Relaxed structures: Zn0.9375Mg0.0625Se/Zn0.4375Cd0.5625S on GaAs(001)

Each layer is strained to the substrate's lattice, and an alloy is one quasirandom cell.

A superlattice of the two layers (Cd14MgS24Se24Zn33), relaxed in r2SCAN:
96
Lattice="7.9917 0 0 0 7.9917 0 0 0 33.9371" pbc="T T T"
Zn 0.019 0.022 0.743
Zn 3.971 0.023 0.686
Zn 3.97 3.976 0.689
Zn 0.019 3.978 0.764
Se 2.012 0.002 2.144
Se 5.976 0.023 2.103
Se 5.973 3.982 2.113
Se 2.015 4.005 2.153
Zn 2.009 2.002 3.534
Zn 5.986 2 3.539
Zn 5.988 6.003 3.509
Zn 2.011 6.004 3.558
Se 0.01 2.003 4.929
Se 3.99 2.002 4.944
Se 7.986 5.999 4.943
Se 4.009 5.999 4.957
Zn 0.019 0.018 6.349
Zn 3.99 0.016 6.356
Zn 0.017 3.988 6.351
Zn 3.99 3.99 6.357
Se 6 0.055 7.736
Se 5.999 3.947 7.738
Se 2.007 0.005 7.786
Se 2.007 4.005 7.788
Zn 2.021 2.004 9.208
Zn 5.994 1.999 9.202
Zn 2.02 6.003 9.215
Mg 5.992 5.998 9.209
Se 0.009 1.997 10.606
Se 4.009 1.997 10.647
Se 0.062 5.999 10.658
Se 3.954 5.999 10.7
Zn 0.024 0.015 12.041
Zn 0.023 3.983 12.028
Zn 3.995 0.014 12.098
Zn 3.997 3.985 12.087
Se 1.982 0.008 13.486
Se 1.981 3.986 13.469
Se 6.036 4.002 13.457
Se 6.034 7.983 13.471
Zn 1.964 2.006 14.885
Zn 6.062 2.004 14.863
Zn 1.965 5.983 14.877
Zn 6.068 5.985 14.903
Se 4.015 2.016 16.168
Se 4.001 5.97 16.198
Se 0.012 2.003 16.36
Se 0.037 5.983 16.397
Zn 0.023 0.019 17.801
Cd 3.969 0.013 17.82
Zn 0.021 3.971 17.827
Cd 3.967 3.975 17.887
S 6.114 7.987 19.139
S 1.875 0.101 19.232
S 6.128 3.995 19.198
S 1.854 3.882 19.29
Zn 1.919 1.965 20.649
Cd 6.043 1.969 20.704
Cd 1.932 6.011 20.674
Cd 6.059 6.017 20.703
S 3.849 1.988 21.975
S 0.127 1.866 22.15
S 3.987 5.987 22.134
S 0.007 6.111 22.303
Zn 0.034 0.037 23.615
Cd 3.935 0.045 23.612
Cd 0.03 3.942 23.579
Cd 3.924 3.935 23.602
S 6.106 0.127 24.939
S 5.99 3.876 25.051
S 1.858 7.991 25.08
S 1.958 3.995 25.189
Zn 1.923 1.97 26.38
Zn 6.062 1.971 26.37
Zn 1.919 6.02 26.392
Cd 6.064 6.028 26.382
S 3.991 1.953 27.497
S 3.87 6.018 27.639
S 7.989 1.987 27.752
S 0.122 6.002 27.889
Cd 3.935 3.936 29.046
Zn 0.032 0.041 29.11
Cd 3.935 0.045 29.128
Zn 0.032 3.953 29.089
S 6.099 0.007 30.416
S 6.085 3.986 30.378
S 1.881 3.855 30.533
S 1.866 0.135 30.57
Cd 6.023 2.009 31.948
Cd 1.954 5.979 31.909
Cd 6.031 5.98 31.918
Zn 1.943 2.006 31.974
S 3.88 2.002 33.319
S 0.096 2.009 33.412
S 3.991 5.993 33.406
S 7.988 5.987 33.496
